Relaxed point defects in Ag2HgSnSeS3 (Cm)

Each is one defect in a periodic cell, named by the atoms that it adds and removes. Nearby atoms may have rearranged, and its site needn't be the most stable one. Unless it was free, the lattice is the bulk crystal's, which may come from another functional.

Hg in place of one S atom (Ag12Hg7S17Se6Sn6, charge +2), relaxed in r2SCAN+rVV10:
48
Lattice="8.2062 -4.0473 -5.9861 -8.2904 4.0473 -5.9956 8.2483 8.0946 0.0047" pbc="T T T"
S 2.111 2.108 -10.609
S 6.119 6.169 -10.559
Hg 1.501 0.007 -9.384
Sn 1.963 4.03 -9.101
Hg 6.108 4.023 -9.134
Sn 5.975 8.078 -9.075
S 8.245 4.016 -7.669
S -0.004 4.084 -7.714
S 4.031 8.096 -7.665
Hg 3.851 0.01 -7.453
Se 8.055 -0.004 -7.472
Se -4.318 4.039 -7.463
Se 3.996 3.967 -7.545
Se 12.236 4.131 -7.515
Se 7.998 8.035 -7.488
Se -0.212 8.178 -7.449
Ag 12.432 1.876 -6.075
Ag 0.046 2.186 -6.147
Ag 0.19 5.956 -6.085
Ag 4.118 6.202 -6.053
Ag 8.319 -2.171 -5.978
Ag 8.383 2.163 -5.993
Ag 8.143 5.825 -5.994
Ag -3.952 6.227 -5.964
Ag 4.255 9.932 -5.981
Ag 0.038 10.354 -5.894
Ag 4.086 2.228 -5.616
Ag 12.312 5.899 -5.614
S 10.391 1.92 -4.563
S -1.957 2.116 -4.616
S 6.288 2.135 -4.553
S -1.897 5.969 -4.636
S 6.114 5.986 -4.56
S 2.147 10.022 -4.6
S 6.251 -2.107 -4.528
S 1.932 1.905 -4.54
S 2.104 6.166 -4.53
S 10.154 6.182 -4.548
Sn -2.037 4.053 -3.178
Hg 6.032 0.035 -3.074
Hg 10.126 3.998 -3.085
Hg 1.986 4.061 -3.061
Sn 6.116 4.071 -3.072
Sn 1.999 8.113 -3.08
Hg 6.147 8.113 -3.111
Sn 1.969 -0.015 -3.031
S 4.146 4.011 -1.666
S 0.008 0.003 -1.636

Hg in place of one S atom (Ag12Hg7S17Se6Sn6, charge -2), relaxed in r2SCAN+rVV10:
48
Lattice="8.2062 -4.0473 -5.9861 -8.2904 4.0473 -5.9956 8.2483 8.0946 0.0047" pbc="T T T"
S 6.183 6.216 -10.474
Hg 1.819 0.636 -9.452
Sn 1.895 3.717 -9.135
Sn 5.903 0.053 -9.027
Sn 10.162 4.026 -8.987
Hg -2.03 4.258 -8.893
Sn 6.147 8.092 -8.905
Hg 5.867 4.241 -8.838
S 4.066 8.095 -7.686
S 3.981 -0.156 -7.633
S 8.174 3.927 -7.615
Se 7.917 0.003 -7.466
Se -4.277 3.756 -7.54
S 0.035 4.228 -7.473
Se -0.152 8.139 -7.486
Se 12.178 4.005 -7.381
Se 3.803 4.169 -7.315
Se 8.09 7.977 -7.343
Ag 7.54 -2.465 -6.461
Ag -3.526 5.973 -6.448
Ag 4.137 1.836 -6.162
Ag 0.07 2.16 -6.094
Ag 4.518 -1.851 -5.88
Hg 10.226 -1.799 -5.896
Ag 8.443 5.752 -5.943
Ag 4.106 6.399 -5.85
Ag 12.386 1.799 -5.848
Ag 8.316 2.145 -5.848
Ag -0.074 6.074 -5.771
Ag 4.089 9.677 -5.771
Ag 0.144 10.273 -5.835
S -2.021 2.218 -4.571
S 6.118 2.17 -4.556
S 6.272 6.04 -4.626
S 10.5 6.208 -4.628
S 10.325 1.898 -4.456
S 2.097 1.962 -4.545
S -2.215 6.117 -4.399
S 2.043 6.102 -4.431
S 6.433 -2.065 -4.321
S 2.094 10.05 -4.337
Hg 10.171 4.047 -3.221
Hg 5.903 8.186 -3.162
Sn 2.023 0.006 -3.136
Sn 6.174 4.144 -3.121
Hg 1.941 3.97 -2.918
S 8.235 7.772 -1.86
S 4.251 4.082 -1.661

Hg in place of one S atom (Ag12Hg7S17Se6Sn6, charge -4), loosely relaxed in r2SCAN+rVV10:
48
Lattice="8.2062 -4.0473 -5.9861 -8.2904 4.0473 -5.9956 8.2483 8.0946 0.0047" pbc="T T T"
S 6.174 6.231 -10.443
Hg 1.629 0.695 -9.589
Sn 2.219 3.714 -9.239
Sn 5.881 0.057 -9.03
Sn 10.143 4.061 -8.959
Hg -1.687 4.372 -8.855
Sn 6.081 8.131 -8.892
Hg 6 4.394 -8.706
S 3.902 -0.154 -7.721
S 3.99 8.028 -7.702
Se -0.075 7.896 -7.642
Se 7.929 -0.09 -7.497
Se -3.796 3.762 -7.485
S 8.241 3.955 -7.483
S 0.384 4.108 -7.533
Se 12.134 4.121 -7.406
Se 8.035 7.996 -7.342
Se 3.947 4.036 -7.23
Ag 7.35 -2.516 -6.441
Ag -3.462 6.044 -6.406
Ag 4.09 1.64 -6.022
Ag -0.01 2.136 -6.013
Ag 12.419 1.924 -5.917
Ag 8.344 1.981 -5.877
Ag 8.594 5.846 -5.873
Ag 4.038 6.332 -5.856
Ag 3.887 9.752 -5.894
Ag 0.096 9.956 -5.95
Ag 4.399 -1.702 -5.794
Ag -0.156 5.885 -5.795
S 6.259 5.999 -4.696
S 2.042 1.931 -4.571
S -2.14 2.237 -4.609
S 6.141 2.161 -4.58
S 10.368 1.956 -4.479
S 1.985 6.159 -4.418
S 10.481 6.506 -4.439
S 1.976 10.047 -4.369
S 6.362 -2.029 -4.289
S -2.178 6.185 -4.301
Hg 10.242 4.252 -3.504
Hg 5.884 8.201 -3.251
Hg 1.969 3.914 -3.076
Sn 6.185 4.149 -3.145
Sn 1.952 0.248 -2.577
S 4.267 4.131 -1.666
S 7.777 7.588 -1.708
Hg 1.983 2.088 -0.146

Hg in place of one S atom (Ag12Hg7S17Se6Sn6, charge +1, atomic moments summing to 0.7 μB), relaxed in r2SCAN+rVV10:
48
Lattice="8.2062 -4.0473 -5.9861 -8.2904 4.0473 -5.9956 8.2483 8.0946 0.0047" pbc="T T T"
S 2.125 2.103 -10.624
S 6.118 6.164 -10.556
Hg 1.508 0.007 -9.381
Hg 6.117 3.946 -9.204
Sn 1.989 4.024 -9.116
Sn 5.968 8.075 -9.079
S 8.255 4.037 -7.696
S 0.018 4.086 -7.74
S 4.022 8.1 -7.673
Se 4.021 3.961 -7.562
Se 8.001 -0.009 -7.467
Se -4.317 4.039 -7.469
Se 12.261 4.121 -7.521
Se 7.977 8.044 -7.502
Se -0.214 8.157 -7.429
Hg 3.606 0.024 -7.279
Ag 0.087 2.201 -6.165
Ag 12.438 1.861 -6.092
Ag 0.239 5.914 -6.069
Ag 4.166 6.191 -6.083
Ag 8.323 -2.183 -6.004
Ag 8.386 2.171 -6.035
Ag 8.152 5.833 -6.005
Ag -3.923 6.235 -5.976
Ag 4.305 9.931 -5.991
Ag 0.047 10.343 -5.871
Ag 4.101 2.267 -5.569
Ag 12.316 5.862 -5.584
S -1.865 5.933 -4.664
S 10.397 1.92 -4.573
S -1.916 2.143 -4.638
S 2.178 10.027 -4.608
S 6.266 -2.109 -4.528
S 1.935 1.938 -4.503
S 6.317 2.149 -4.547
S 6.136 5.991 -4.543
S 2.163 6.176 -4.528
S 10.147 6.165 -4.519
Hg 6.156 8.185 -3.169
Hg 6.034 0.043 -3.082
Hg 10.107 3.98 -3.077
Sn -2.24 4.054 -3.106
Sn 6.119 4.078 -3.057
Sn 2.024 8.122 -3.084
Sn 1.963 -0.005 -3.035
Hg 1.891 4.107 -3.022
S 4.129 4.003 -1.692
S 8.252 8.07 -1.633

Hg in place of one S atom (Ag12Hg7S17Se6Sn6, charge -1, atomic moments summing to 0.7 μB), relaxed in r2SCAN+rVV10:
48
Lattice="8.2062 -4.0473 -5.9861 -8.2904 4.0473 -5.9956 8.2483 8.0946 0.0047" pbc="T T T"
Hg 1.947 1.971 -11.755
S 6.194 6.205 -10.513
Hg 1.842 0.651 -9.124
Sn 1.937 3.65 -8.963
Sn 10.153 4.108 -8.992
Sn 6.091 8.118 -9.004
Hg -2.032 4.229 -8.936
Hg 5.901 4.222 -8.863
S 4.054 -0.05 -7.657
S 4.055 8.096 -7.716
Se -4.267 3.776 -7.554
S 8.182 3.958 -7.606
Se 7.983 0.013 -7.49
Se -0.15 8.161 -7.506
Se 12.152 3.974 -7.381
S 0.006 4.2 -7.45
Se 8.044 8.029 -7.403
Se 3.878 4.223 -7.263
Ag 7.563 -2.432 -6.516
Ag -3.533 6.038 -6.479
Ag 4.161 1.877 -6.094
Ag 4.389 -1.872 -5.971
Ag 0.07 2.181 -6.014
Ag 8.397 5.805 -5.955
Ag 8.336 2.153 -5.863
Ag 12.379 1.766 -5.818
Ag -0.067 6.097 -5.816
Ag 4.108 6.477 -5.821
Ag 4.074 9.717 -5.823
Ag 0.175 10.276 -5.833
S 2.11 1.929 -4.552
S -2.049 2.174 -4.568
S 6.259 6.049 -4.617
S 10.448 6.131 -4.609
S 6.167 2.17 -4.548
S 2.026 6.197 -4.454
S 6.342 -2.048 -4.427
S 10.308 1.702 -4.441
S -2.191 6.121 -4.439
S 2.119 10.16 -4.322
Hg 10.165 3.91 -3.227
Sn 2.018 -0.047 -3.145
Sn -2.224 4.102 -3.09
Sn 6.164 4.15 -3.124
Hg 5.905 8.166 -3.119
Hg 1.952 4.007 -3.014
S 8.23 7.772 -1.851
S 4.214 4.099 -1.69

Hg in place of one Se atom (Ag12Hg7S18Se5Sn6, charge +2), relaxed in r2SCAN+rVV10:
48
Lattice="8.2062 -4.0473 -5.9861 -8.2904 4.0473 -5.9956 8.2483 8.0946 0.0047" pbc="T T T"
S 1.943 2.15 -10.568
S 5.988 6.162 -10.579
Hg 2.372 0.013 -9.325
Hg 5.855 4.045 -9.088
Sn 5.939 8.083 -9.124
Sn 1.874 4.045 -9.018
S -0.142 3.895 -7.693
S 8.122 4.197 -7.706
S 4.188 0.064 -7.596
S 4.06 8.095 -7.63
Se 12.12 4.005 -7.458
Hg 0.009 -0.005 -7.373
Se 8.087 0.013 -7.419
Se -4.384 4.06 -7.41
Se 3.847 4.063 -7.416
Se -0.229 8.123 -7.415
Ag 4.078 -1.867 -6.067
Ag 8.308 2.323 -6.067
Ag -0.002 5.808 -6.104
Ag 12.23 1.753 -6.014
Ag 4.131 9.922 -5.96
Ag 8.156 -2.229 -5.93
Ag 4.265 1.909 -5.908
Ag -4.084 6.247 -5.885
Ag 4.068 6.299 -5.926
Ag -0.097 10.354 -5.906
Ag 0.097 2.418 -5.755
Ag 8.33 5.648 -5.745
S 6.066 -2.119 -4.561
S 6.141 5.965 -4.558
S 1.969 6.183 -4.557
S 1.994 10.018 -4.575
S 2.134 1.903 -4.539
S 10.248 1.926 -4.509
S -2.081 2.107 -4.542
S 6.291 2.105 -4.523
S -2.013 5.989 -4.543
S 10.351 6.181 -4.501
Hg 5.9 0.004 -3.096
Sn 6.102 4.031 -3.061
Sn -2.058 4.062 -3.072
Hg 1.942 4.072 -3.076
Sn 1.926 8.093 -3.061
Hg 6.019 8.069 -3.054
Sn 1.932 0.011 -3.016
Hg 10.116 4.031 -3.026
S 4.128 3.966 -1.672
S 8.195 8.102 -1.655

Hg in place of one Se atom (Ag12Hg7S18Se5Sn6, charge -2), relaxed in r2SCAN+rVV10:
48
Lattice="8.2062 -4.0473 -5.9861 -8.2904 4.0473 -5.9956 8.2483 8.0946 0.0047" pbc="T T T"
S 6.053 6.202 -10.747
S 2.06 2.019 -10.474
Sn 1.9 3.984 -9.158
Hg 5.809 4.228 -9.225
Sn 6.315 8.115 -9.077
Sn 6.06 0.164 -8.978
Hg 1.844 7.999 -8.943
Hg 1.178 -0.121 -8.317
S 3.962 0.132 -7.892
S -0.105 3.934 -7.774
S 8.153 4.184 -7.815
S 4.059 8.106 -7.811
Se 12.121 4.044 -7.547
Se 3.849 4.097 -7.482
Se 8.088 -0.009 -7.406
Se -4.327 4.01 -7.448
Se -0.294 8.115 -7.419
Ag 4.127 -1.683 -6.252
Hg 7.317 8.107 -6.252
Ag 4.277 1.791 -6.102
Ag 12.262 1.808 -6.09
Ag 8.221 2.354 -6.11
Ag 0.086 5.782 -6.089
Ag 4.27 6.39 -6.042
Ag 4.282 9.793 -5.997
Ag 8.347 -2.265 -5.894
Ag 0.11 10.351 -5.875
Ag 8.467 5.51 -5.759
Ag -4.056 6.147 -5.84
Ag 0.234 2.608 -5.728
S 6.088 -2.135 -4.779
S 10.226 1.922 -4.581
S 2.116 6.163 -4.619
S 2.189 10.087 -4.588
S 2.25 1.934 -4.509
S 6.22 2.041 -4.545
S -2.006 2.291 -4.486
S 6.191 5.846 -4.487
S -1.929 6.075 -4.54
S 10.473 6.141 -4.5
Hg 5.899 -0.191 -3.218
Sn 1.957 8.17 -3.215
Sn 1.989 -0.016 -3.078
Hg 1.879 4.131 -3.086
Hg 6.056 8.136 -3.125
Sn 6.023 3.917 -3.024
S 0.009 -0.006 -1.695
S 4.053 3.892 -1.644

Hg in place of one Se atom (Ag12Hg7S18Se5Sn6, charge +1, atomic moments summing to 0.7 μB), relaxed in r2SCAN+rVV10:
48
Lattice="8.2062 -4.0473 -5.9861 -8.2904 4.0473 -5.9956 8.2483 8.0946 0.0047" pbc="T T T"
S 1.943 2.144 -10.577
S 5.96 6.216 -10.585
Hg 2.341 0.012 -9.302
Hg 5.849 4.129 -9.15
Sn 1.863 4.034 -9.025
Sn 6.089 8.086 -8.969
S -0.15 3.898 -7.7
S 8.108 4.2 -7.718
S 4.212 0.043 -7.62
S 4.034 8.102 -7.63
Se 12.106 4.011 -7.479
Se 8.097 -0.005 -7.427
Se 3.851 4.034 -7.441
Se -4.373 4.089 -7.42
Se -0.242 8.134 -7.43
Hg 0.274 -0.022 -7.227
Ag 4.062 -1.87 -6.066
Ag 8.254 2.317 -6.092
Ag -0.018 5.816 -6.119
Ag 12.213 1.778 -6.005
Ag 4.064 6.277 -5.971
Ag 4.12 9.942 -5.987
Ag 8.13 -2.237 -5.917
Ag 4.252 1.878 -5.931
Ag -4.075 6.268 -5.884
Ag -0.129 10.354 -5.906
Ag 0.099 2.458 -5.725
Ag 8.316 5.602 -5.706
S 6.043 -2.161 -4.567
S -2.091 2.111 -4.556
S 6.117 5.96 -4.563
S 1.963 6.195 -4.574
S 1.984 10.027 -4.589
S 2.148 1.915 -4.515
S 10.201 1.905 -4.521
S 6.265 2.104 -4.511
S -2.01 5.998 -4.535
S 10.354 6.161 -4.474
Hg 5.894 -0.066 -3.151
Sn 6.089 4.032 -3.057
Sn -2.045 4.062 -3.081
Hg 1.943 4.102 -3.088
Sn 1.91 8.107 -3.075
Hg 6.022 8.071 -3.063
Sn 1.937 0.005 -3.02
Hg 10.156 3.989 -3.001
S 4.114 3.986 -1.674
S 8.196 8.104 -1.659

Hg in place of one Se atom (Ag12Hg7S18Se5Sn6, charge -1, atomic moments summing to 0.7 μB), relaxed in r2SCAN+rVV10:
48
Lattice="8.2062 -4.0473 -5.9861 -8.2904 4.0473 -5.9956 8.2483 8.0946 0.0047" pbc="T T T"
S 6.07 6.171 -10.694
S 2.052 2.16 -10.614
Hg 5.821 4.178 -9.177
Hg 1.13 0.001 -9.077
Sn 1.881 4.027 -9.133
Sn 6.412 8.093 -9.109
Sn 5.92 0.093 -8.995
Hg 2.047 8.022 -8.854
S 3.815 0.092 -7.868
S -0.127 3.918 -7.773
S 8.156 4.187 -7.787
S 4.281 8.059 -7.692
Se 3.833 4.048 -7.469
Se 12.133 4.049 -7.526
Se -0.22 8.058 -7.454
Se 7.944 0.045 -7.401
Se -4.338 4.051 -7.442
Hg 7.984 8.099 -6.35
Ag 4.065 -1.701 -6.206
Ag 4.225 1.746 -6.073
Ag 0.03 5.759 -6.057
Ag 12.27 1.841 -6.028
Ag 8.259 2.377 -6.042
Ag 4.173 6.282 -5.973
Ag 4.264 9.875 -6.032
Ag 8.254 -2.211 -5.927
Ag -4.007 6.239 -5.933
Ag 0.07 10.273 -5.923
Ag 8.44 5.393 -5.652
Ag 0.171 2.713 -5.64
S 6.049 -2.149 -4.728
S 6.19 2.077 -4.56
S 2.058 6.127 -4.576
S 2.167 10.01 -4.623
S 2.215 1.953 -4.468
S 10.245 1.977 -4.532
S -2.046 2.22 -4.486
S 6.191 5.886 -4.511
S -1.988 6.021 -4.518
S 10.457 6.119 -4.435
Hg 5.887 -0.144 -3.221
Sn 1.957 8.125 -3.17
Hg 6.065 8.096 -3.118
Sn 1.961 -0.007 -3.046
Sn 6.061 3.962 -3.033
Hg 1.807 4.095 -3.011
S 4.078 3.996 -1.667
S 8.238 8.084 -1.651

Hg in place of one Ag atom (Ag11Hg7S18Se6Sn6, charge +1), relaxed in r2SCAN+rVV10:
48
Lattice="8.2062 -4.0473 -5.9861 -8.2904 4.0473 -5.9956 8.2483 8.0946 0.0047" pbc="T T T"
S 6.187 6.156 -10.56
S 2.048 2.087 -10.531
Hg 5.98 4.043 -9.078
Sn 1.921 4.072 -9.072
Sn 6.073 8.06 -9.071
Hg 1.856 -0.096 -9.036
S 4.081 0.015 -7.678
S -0.049 4.039 -7.687
S 8.193 4.05 -7.684
S 4.092 8.091 -7.704
Se 8.064 0.113 -7.503
Se 3.899 4.048 -7.472
Se -0.204 8.065 -7.466
Se -4.336 4.022 -7.448
Se 12.132 4.05 -7.43
Se 8.031 8.105 -7.448
Hg 8.293 -2.12 -6.054
Ag 4.15 -1.81 -5.988
Ag 4.163 1.845 -5.984
Ag 12.444 1.828 -5.977
Ag 0.058 2.229 -5.986
Ag 0.062 5.854 -5.981
Ag 8.301 5.875 -5.992
Ag -4.052 6.243 -5.986
Ag 4.193 6.274 -5.995
Ag 4.207 9.888 -5.984
Ag 0.074 10.255 -5.981
Ag 8.306 2.293 -5.924
S 2.076 1.923 -4.556
S 10.351 1.928 -4.565
S -2.019 2.098 -4.553
S 6.192 2.137 -4.565
S -2.03 5.964 -4.557
S 6.219 5.983 -4.554
S 2.096 6.173 -4.571
S 2.112 10.001 -4.568
S 6.185 -2.106 -4.544
S 10.322 6.175 -4.548
Sn 1.999 0.002 -3.08
Hg 6.032 0.073 -3.054
Sn -2.177 4.031 -3.105
Hg 10.157 4.05 -3.086
Hg 2.001 4.052 -3.125
Sn 6.106 4.059 -3.075
Sn 1.964 8.083 -3.079
Hg 5.937 8.083 -3.105
S 4.141 4.039 -1.667
S 8.233 8.06 -1.68

Hg in place of one Sn atom (Ag12Hg7S18Se6Sn5, charge -2), loosely relaxed in r2SCAN+rVV10:
48
Lattice="8.2062 -4.0473 -5.9861 -8.2904 4.0473 -5.9956 8.2483 8.0946 0.0047" pbc="T T T"
S 2.052 2.074 -10.512
S 6.146 6.174 -10.538
Hg 6.002 3.903 -9.195
Sn 1.968 4.023 -9.085
Sn 6.055 8.093 -9.073
Hg 2.041 -0.033 -8.923
S -0.003 4.045 -7.687
S 8.204 4.071 -7.694
S 4.06 8.086 -7.71
S 4.058 0.01 -7.513
Se 12.181 4.025 -7.478
Se -4.359 4.057 -7.467
Se 3.959 4.085 -7.492
Se -0.205 8.103 -7.465
Se 8.032 8.089 -7.498
Se 8.031 -0.002 -7.323
Ag 8.322 -2.229 -5.977
Ag 4.167 -1.877 -5.951
Ag 12.428 1.808 -5.996
Ag 4.174 1.899 -5.952
Ag 0.098 2.196 -5.992
Ag 8.311 2.236 -6
Ag 0.111 5.872 -5.985
Ag 8.286 5.898 -5.989
Ag -4.097 6.32 -5.998
Ag 4.196 6.283 -5.983
Ag 4.137 9.906 -5.993
Ag 0.031 10.323 -5.972
S -2.035 2.061 -4.714
S -2.021 6.021 -4.714
S 6.213 -2.118 -4.545
S 10.348 1.922 -4.548
S 2.092 1.981 -4.51
S 6.23 2.126 -4.539
S 6.215 5.971 -4.539
S 2.122 6.158 -4.536
S 10.305 6.18 -4.536
S 2.06 10.028 -4.546
Hg 6.013 8.234 -3.196
Sn 1.948 0.031 -3.081
Hg 6.038 0.002 -3.06
Hg -2.173 4.038 -3.112
Hg 10.139 4.044 -3.097
Sn 6.101 4.055 -3.073
Sn 1.98 8.095 -3.082
Hg 1.751 4.082 -2.971
S 4.107 4.063 -1.741
S 8.221 8.084 -1.695

Hg in place of one Sn atom (Ag12Hg7S18Se6Sn5, charge -1, atomic moments summing to 0.8 μB), relaxed in r2SCAN+rVV10:
48
Lattice="8.2062 -4.0473 -5.9861 -8.2904 4.0473 -5.9956 8.2483 8.0946 0.0047" pbc="T T T"
S 2.06 2.076 -10.526
S 6.154 6.161 -10.545
Hg 6.014 3.908 -9.17
Sn 1.971 4.03 -9.087
Sn 6.067 8.082 -9.081
Hg 2.045 -0.024 -8.931
S -0.001 4.044 -7.686
S 8.212 4.059 -7.685
S 4.082 8.071 -7.7
S 4.081 0.011 -7.521
Se 12.186 4.036 -7.479
Se -4.347 4.056 -7.48
Se 3.96 4.074 -7.495
Se -0.202 8.123 -7.472
Se 8.054 8.078 -7.501
Se 8.024 -0.005 -7.331
Ag 8.325 -2.221 -5.966
Ag 12.428 1.825 -5.985
Ag 0.065 2.183 -5.998
Ag 8.304 2.219 -5.987
Ag 0.087 5.891 -5.998
Ag 8.267 5.89 -5.982
Ag -4.1 6.312 -6.005
Ag 4.175 6.266 -5.966
Ag 4.127 9.906 -6.002
Ag 0.043 10.334 -5.953
Ag 4.161 -1.859 -5.942
Ag 4.149 1.882 -5.938
S -2.051 2.061 -4.711
S -2.035 6.028 -4.714
S 6.211 -2.125 -4.553
S 10.339 1.928 -4.559
S 2.061 1.985 -4.524
S 6.209 2.131 -4.547
S 6.203 5.984 -4.544
S 2.089 6.15 -4.543
S 10.3 6.173 -4.548
S 2.078 10.032 -4.545
Hg 6.031 8.233 -3.17
Sn 1.956 0.026 -3.091
Hg 6.052 0.001 -3.069
Hg -2.161 4.044 -3.127
Hg 10.157 4.044 -3.086
Sn 6.1 4.063 -3.08
Sn 1.984 8.091 -3.082
Hg 1.776 4.076 -2.961
S 4.114 4.074 -1.725
S 8.237 8.087 -1.689

Sn in place of one S atom (Ag12Hg6S17Se6Sn7, charge -2), loosely relaxed in r2SCAN+rVV10:
48
Lattice="8.2062 -4.0473 -5.9861 -8.2904 4.0473 -5.9956 8.2483 8.0946 0.0047" pbc="T T T"
Sn 2.396 2.271 -11.309
S 6.105 6.176 -10.424
Hg 1.542 0.365 -9.44
Sn 1.957 4.041 -9.117
Hg 5.845 3.987 -9.011
Sn 5.935 8.109 -8.946
Sn 6.119 0.053 -8.594
S 3.694 0.103 -7.895
S -0.041 4.11 -7.653
S 8.17 3.884 -7.618
Se -4.28 3.99 -7.574
Se 12.182 4.031 -7.51
Se -0.224 8.056 -7.512
S 4.013 8.21 -7.503
Se 7.948 8.147 -7.416
Se 3.843 4.219 -7.346
Se 8.694 -0.52 -6.731
Ag -3.285 6.288 -6.458
Ag 4.106 -1.678 -6.228
Ag 8.468 5.862 -6.168
Ag 4.12 1.815 -6.149
Ag 8.391 2.008 -5.992
Ag -0.096 10.266 -6.01
Ag 12.394 1.86 -5.941
Ag 0.001 2.296 -5.916
Ag -0.021 5.889 -5.92
Ag 4.16 6.381 -5.793
Ag 4.043 10.074 -5.747
Ag 8.186 -3.037 -5.618
S 6.171 2.104 -4.676
S 6.361 6.028 -4.678
S 6.025 -2.2 -4.584
S 2.087 1.988 -4.551
S 10.379 6.215 -4.601
S -2.097 2.324 -4.503
S 2.042 5.998 -4.454
S 1.899 9.885 -4.496
S 10.375 2.109 -4.431
S -2.018 5.965 -4.402
Sn 6.194 4.088 -3.253
Hg 5.923 8.233 -3.314
Hg 6.18 -0.012 -3.168
Sn 1.978 0.031 -3.133
Hg 10.208 4.191 -3.024
Sn 1.914 7.989 -3.048
Hg 1.826 3.975 -2.882
S 8.181 7.952 -1.866
S 4.282 4.195 -1.817

Sn in place of one S atom (Ag12Hg6S17Se6Sn7, charge -1, atomic moments summing to 0.7 μB), loosely relaxed in r2SCAN+rVV10:
48
Lattice="8.2062 -4.0473 -5.9861 -8.2904 4.0473 -5.9956 8.2483 8.0946 0.0047" pbc="T T T"
Sn 2.202 2.37 -11.388
S 6.13 6.203 -10.437
Hg 1.668 0.381 -9.514
Sn 1.978 4.07 -9.1
Hg 5.955 4.128 -8.899
Sn 6.017 8.12 -8.927
Sn 6.117 0.013 -8.758
S 3.844 -0.013 -7.842
Se -4.26 3.922 -7.569
S 8.204 3.905 -7.561
S -0.002 4.136 -7.618
Se -0.16 0.06 -7.475
Se 12.19 4.015 -7.5
Se -0.2 8.039 -7.517
S 4.071 8.148 -7.511
Se 3.861 4.17 -7.337
Se 8.374 -0.457 -7.033
Ag -3.445 6.164 -6.42
Ag 4.124 1.776 -6.162
Ag 4.167 -1.761 -6.115
Ag 8.398 5.919 -6.116
Ag 8.39 1.964 -5.97
Ag -0.072 10.229 -6.013
Ag 12.389 1.852 -5.917
Ag 0.036 2.277 -5.932
Ag -0.211 5.9 -5.862
Ag 4.072 6.325 -5.779
Ag 4.055 9.987 -5.773
Ag 8.115 -3.065 -5.673
S 6.169 2.13 -4.669
S 6.295 6.036 -4.676
S 2.121 1.995 -4.553
S 10.368 6.218 -4.604
S 6.1 -2.154 -4.52
S -2.069 2.28 -4.541
S 1.939 6.071 -4.481
S 1.929 9.932 -4.489
S 10.368 2.119 -4.435
S -2.172 6.033 -4.348
Hg 5.945 8.209 -3.267
Sn 6.202 4.104 -3.232
Sn 2.009 0.04 -3.139
Hg 6.227 0.073 -3.127
Hg 10.251 4.211 -3.019
Sn 1.921 8.035 -3.031
Hg 1.913 4.03 -2.933
S 8.211 7.919 -1.875
S 4.292 4.157 -1.765

Sn in place of one Se atom (Ag12Hg6S18Se5Sn7, charge -2), loosely relaxed in r2SCAN+rVV10:
48
Lattice="8.2062 -4.0473 -5.9861 -8.2904 4.0473 -5.9956 8.2483 8.0946 0.0047" pbc="T T T"
S 2.089 2.083 -10.593
S 6.109 6.208 -10.65
Sn 1.948 4.02 -9.174
Hg 5.939 4.123 -9.199
Sn 5.989 0.006 -9.016
Sn 6.083 8.072 -8.993
Hg 1.42 -0.033 -8.931
S 3.962 0.12 -7.767
S -0.046 3.943 -7.802
S 8.232 4.135 -7.803
S 3.931 8.045 -7.777
Se 12.199 4.069 -7.58
Se -4.281 4.023 -7.454
Se 3.911 4.07 -7.521
Se 7.957 0.027 -7.369
Se -0.336 8.053 -7.369
Sn 7.885 8.12 -6.9
Ag 4.142 -1.74 -6.165
Ag 0.124 5.702 -6.072
Ag 4.282 9.81 -6.065
Ag 4.248 1.841 -6.012
Ag 12.348 1.892 -6.049
Ag 8.218 2.387 -6.042
Ag 4.255 6.31 -6.009
Ag 8.293 -2.238 -5.935
Ag 8.523 5.693 -5.892
Ag -3.952 6.18 -5.879
Ag 0.103 10.313 -5.933
Ag 0.27 2.432 -5.85
S 6.108 -2.199 -4.659
S 10.268 1.948 -4.609
S -1.968 2.206 -4.612
S 6.306 5.928 -4.637
S 2.128 6.119 -4.601
S 2.199 10.054 -4.62
S 6.221 2.134 -4.506
S -1.901 5.97 -4.52
S 10.484 6.123 -4.453
S 2.241 2.003 -4.433
Hg 5.979 -0.101 -3.223
Sn 2.007 8.12 -3.209
Hg 6.095 8.104 -3.227
Sn 2.018 0.005 -3.057
Hg 9.98 3.962 -2.99
Sn 5.973 4.082 -3.025
Hg 1.833 4.151 -2.941
S 0.014 -0.012 -1.707
S 4.024 3.961 -1.569

Sn in place of one Se atom (Ag12Hg6S18Se5Sn7, charge -1, atomic moments summing to 0.6 μB), loosely relaxed in r2SCAN+rVV10:
48
Lattice="8.2062 -4.0473 -5.9861 -8.2904 4.0473 -5.9956 8.2483 8.0946 0.0047" pbc="T T T"
S 2.105 2.084 -10.612
S 6.103 6.223 -10.634
Sn 1.923 3.993 -9.164
Hg 5.884 4.134 -9.207
Hg 1.488 -0.023 -8.965
Sn 6.038 0.044 -9.038
Sn 6.116 8.083 -8.975
S 4.027 0.084 -7.78
S -0.075 3.925 -7.794
S 8.191 4.177 -7.802
S 3.967 8.059 -7.755
Se -4.305 4.043 -7.451
Se 3.878 4.062 -7.508
Se 12.148 4.051 -7.543
Se 8.006 -0.002 -7.401
Se -0.311 8.092 -7.398
Sn 8 8.093 -6.9
Ag 4.17 -1.76 -6.157
Ag 8.245 2.364 -6.104
Ag 0.118 5.736 -6.108
Ag 4.285 9.839 -6.066
Ag 4.267 1.827 -6.041
Ag 12.337 1.868 -6.012
Ag 4.221 6.308 -6.012
Ag 8.297 -2.265 -5.919
Ag -3.951 6.223 -5.925
Ag 0.086 10.348 -5.915
Ag 0.227 2.497 -5.792
Ag 8.459 5.594 -5.788
S 6.124 -2.193 -4.641
S 10.246 1.923 -4.594
S -1.996 2.189 -4.567
S 6.224 5.915 -4.56
S 2.097 6.151 -4.596
S 2.192 10.059 -4.636
S 2.247 1.976 -4.466
S 6.244 2.112 -4.536
S -1.906 5.996 -4.544
S 10.479 6.131 -4.468
Hg 5.935 -0.104 -3.221
Sn 1.981 8.148 -3.196
Hg 6.054 8.11 -3.152
Sn 2.001 0.001 -3.062
Sn 6.022 4.018 -3.042
Hg 10.037 3.959 -3.005
Hg 1.857 4.136 -3.008
S 0.002 -0.008 -1.707
S 4.071 4.001 -1.631
